Relaxed structures from a DFT study of the reaction Si-F + HF → Si-F + HF of one molecule with one Si-F bond in fluorosilicate glass (SiOF) with 7% F (modelled as Si36F8O68)

They can include metastable forms, forms that only their symmetry keeps from distorting, and reference structures, such as a clean host or a free molecule. Many lattices were held, and may come from another functional. Learned potentials proposed many of the starting structures, and made any amorphous part.

A cell of the film with the gas or its products, at a minimum along the reaction's path (9 F, 1 H, 68 O and 36 Si atoms), relaxed in r2SCAN+rVV10:
114
Lattice="11.5914 -0.0916 -0.1831 -0.0939 12.4355 0.1593 -0.1826 0.161 11.8605" pbc="T T T"
O 4.997 0.126 -0.026
O 5.341 3.29 -0.028
O 10.618 0.84 0.349
F 5.86 7.244 0.279
Si 0.8 7.608 0.262
O 2.005 8.698 0.258
Si 8.89 4.312 0.399
O 1.413 6.13 0.48
O 8.87 11.188 0.584
Si 10.406 11.666 0.602
Si 2.805 5.384 0.747
Si 7.399 10.591 0.749
O 7.775 3.313 1.003
O 7.481 9.04 1.212
Si 6.217 3.08 1.298
O 2.518 3.887 1.272
O 11.385 7.871 1.287
Si 5.484 0.143 1.523
O 9.47 5.214 1.602
Si 6.538 7.791 1.597
O 6.527 11.433 1.839
O 6.079 1.597 1.88
F 3.584 6.18 1.879
O 11.078 11.243 1.999
O 7.363 6.599 2.292
F 5.73 4.107 2.4
F 0.85 2.322 2.487
O 5.383 8.238 2.635
Si 2.119 3.247 2.693
O 4.146 12.343 2.688
Si 8.761 6.005 2.829
Si 11.2 7.764 2.892
O 3.348 2.35 3.215
O 9.725 7.218 3.244
Si 10.718 10.725 3.477
O 11.25 9.209 3.585
Si 3.669 0.853 3.723
O 1.753 4.415 3.721
O 0.736 6.869 3.687
O 9.126 10.919 3.758
O 8.538 5.063 4.126
Si 5.25 7.961 4.211
O 2.3 0.228 4.261
Si 0.914 5.511 4.546
F 5.301 6.389 4.504
O 11.069 4.812 4.737
O 3.854 8.503 4.773
O -0.12 11.643 4.818
O 6.802 11.81 4.774
O 4.773 0.887 4.904
O 6.504 8.636 4.964
Si 8.347 11.435 5.089
Si 9.571 4.503 5.258
O 9.401 2.907 5.372
Si 1.367 11.727 5.413
O 9.21 0.272 5.532
H 6.074 5.102 5.538
O 2.011 10.248 5.465
Si 5.51 12.093 5.707
O 4.559 10.793 5.818
O 1.753 5.846 5.882
Si 3.441 9.63 5.861
O 8.312 10.195 6.143
Si 9.585 1.62 6.325
F 6.463 4.646 6.262
Si 7.417 8.864 6.274
O 8.339 7.575 6.452
O 9.372 5.209 6.702
O 11.111 1.583 6.867
O 1.363 12.348 6.897
O 2.968 3.899 7.247
O 6.014 12.455 7.194
Si 2.165 5.294 7.331
O 3.339 8.954 7.314
Si 8.904 6.516 7.525
F 6.464 9.029 7.53
O 8.561 1.741 7.551
Si 0.699 0.865 7.806
O 4.338 1.712 7.867
O 3.033 6.43 8.082
F 0.838 5.025 8.172
Si 3.16 2.705 8.335
O 10.135 7.205 8.298
O 1.012 8.081 8.285
Si 5.452 0.66 8.359
O 1.785 1.871 8.441
Si 2.628 7.974 8.374
O 7.752 6.208 8.612
Si 8.022 2.098 9.005
Si 11.243 8.134 8.97
O 10.832 9.712 8.996
O -0.056 12.368 9.108
O 6.604 1.364 9.245
O 7.836 3.676 9.164
O 4.689 11.95 9.453
O 3.586 3.371 9.743
Si 7.297 5.1 9.678
O 5.688 5.061 9.821
O 3.093 8.393 9.857
Si 0.033 11.002 9.95
O 9.08 1.593 10.112
O 1.59 10.563 10.108
F 0.005 2.402 10.466
Si 4.5 4.342 10.649
O -0.138 7.777 10.699
Si 2.598 9.548 10.878
Si 4.934 11.475 10.972
Si 10.247 2.128 11.086
O 8.019 5.392 11.114
O 6.432 10.883 11.187
O 10.996 11.132 11.232
O 3.534 5.469 11.29
O 3.878 10.34 11.409
O 9.917 3.582 11.684

A cell of the film with the gas or its products, at a minimum along the reaction's path (9 F, 1 H, 68 O and 36 Si atoms), relaxed in r2SCAN+rVV10:
114
Lattice="11.5914 -0.0916 -0.1831 -0.0939 12.4355 0.1593 -0.1826 0.161 11.8605" pbc="T T T"
O 10.629 0.766 0.244
Si 0.773 7.536 0.202
O 1.978 8.624 0.193
Si 8.885 4.252 0.317
F 5.808 7.245 0.266
O 1.391 6.059 0.417
O 8.838 11.155 0.474
Si 10.383 11.594 0.506
Si 2.799 5.344 0.696
Si 7.382 10.531 0.669
O 7.764 3.26 0.922
Si 6.204 3.033 1.214
O 2.541 3.843 1.227
O 11.365 7.801 1.23
O 7.483 9 1.18
Si 5.478 0.097 1.458
O 9.471 5.153 1.517
Si 6.537 7.756 1.573
O 6.063 1.556 1.81
F 3.557 6.17 1.819
O 6.525 11.393 1.76
O 11.033 11.171 1.915
O 7.364 6.534 2.211
F 5.704 4.074 2.294
F 0.845 2.285 2.412
Si 2.12 3.197 2.638
O 4.147 12.288 2.629
Si 8.755 5.933 2.749
O 5.432 8.215 2.655
Si 11.185 7.702 2.834
O 3.332 2.286 3.17
O 9.718 7.139 3.19
Si 10.687 10.664 3.399
O 11.222 9.15 3.52
O 0.732 6.821 3.634
Si 3.657 0.787 3.665
O 1.749 4.364 3.665
O 9.095 10.853 3.695
O 8.545 4.97 4.033
O 2.292 0.143 4.187
Si 5.216 7.886 4.213
Si 0.922 5.466 4.492
F 5.261 6.329 4.474
O 11.08 4.765 4.697
O 3.795 8.447 4.703
O -0.145 11.594 4.729
O 6.772 11.726 4.726
O 4.754 0.82 4.855
Si 8.323 11.367 5.029
O 6.401 8.581 5.071
Si 9.577 4.426 5.168
O 9.417 2.827 5.274
Si 1.337 11.663 5.341
O 1.959 10.178 5.426
O 9.189 0.203 5.471
Si 5.477 12.015 5.654
O 1.764 5.8 5.825
Si 3.395 9.561 5.803
O 4.509 10.731 5.772
O 8.306 10.136 6.095
Si 9.567 1.556 6.254
Si 7.434 8.8 6.275
O 8.37 7.516 6.392
O 9.308 5.107 6.615
O 11.078 1.522 6.832
O 1.33 12.301 6.816
O 5.986 12.371 7.142
O 2.963 3.829 7.176
Si 2.168 5.229 7.268
O 3.324 8.879 7.259
O 8.51 1.714 7.45
Si 8.906 6.427 7.454
F 6.623 8.971 7.649
Si 0.679 0.8 7.747
O 4.347 1.666 7.832
O 3.036 6.354 8.037
F 0.836 4.95 8.097
O 10.152 7.072 8.23
O 1.006 7.987 8.243
Si 5.437 0.584 8.311
Si 3.146 2.645 8.277
Si 2.621 7.898 8.325
O 1.778 1.799 8.374
O 7.716 6.108 8.497
Si 8.008 2.026 8.93
Si 11.222 8.046 8.91
O 10.824 9.627 8.894
O -0.068 12.292 9.043
O 7.777 3.596 9.106
O 6.615 1.253 9.193
H 7.42 8.887 9.41
O 4.653 11.881 9.397
Si 7.274 5.037 9.611
O 3.55 3.336 9.68
O 5.663 5.024 9.749
O 3.098 8.328 9.803
Si 0.011 10.912 9.867
O 9.109 1.536 9.997
F 8.106 8.681 10.016
O 1.568 10.477 10.028
F 0.021 2.363 10.391
Si 4.48 4.297 10.582
O -0.171 7.708 10.643
Si 2.573 9.477 10.818
Si 4.893 11.418 10.922
Si 10.258 2.067 10.995
O 8.016 5.333 11.03
O 6.382 10.802 11.122
O 3.533 5.427 11.242
O 10.973 11.036 11.15
O 3.832 10.293 11.366
O 9.904 3.513 11.6
O 5.156 3.387 11.738
O 4.79 0.239 11.774
